Crystal record: LiCaAlSb2 (Pmmm)

This crystal was derived from LiCaAlP2 (Pmmm; itself a randomly generated crystal) by replacing P by Sb.

VASP relaxed the cell in PBE, with PBE PAW potentials (Li_sv, Al, Ca_sv, Sb), a 520 eV cutoff, Gaussian smearing of 0.1 eV. A copy was also relaxed with the machine-learned potential PET-OMat-S.

Computing times, on virtual CPUs of a shared server
Method | k-points | One run
PBE (VASP) | 9×7×6 | 1.9 min on 1 CPU
LAK (VASP) | 9×7×6 | 5.5 min on 1 CPU
PET-OMat-S | n/a | under 1 s on 1 CPU
One run is the wall time to compute the 5-atom cell from scratch, at fixed geometry with those k-points, plus any analysis of its bands, orbitals and charges, which differs between methods.

A machine-learned potential finds that this structure, once disturbed, distorts and gains at least 374 meV per atom. The density of states is a broadened average over interpolated bands, and can be 20% or more from the value at the Fermi level itself.

Method | Formation energy (eV/atom) | Volume per atom (Å³) | Density of states at E_F (states/eV per atom)
PBE | −0.112 | 33.57 | 0.43
PET-OMat-S | −0.113 | 33.60 | n/a

It has no band gap in PBE.

At 0 K, PET-OMat-S finds a vibration that is very soft or unstable.

The crystal is orthorhombic (Pmmm). Its primitive cell in POSCAR format:
LiCaAlSb2
1.0
-4.3459 0 0
0 -5.3432 0
0 0 7.2285
Li Al Sb Ca
1 1 2 1
Direct
0.5 0.5 0.5
0.5 0.5 0
0 0.5 0.2523
0 0.5 0.7477
0 0 0.5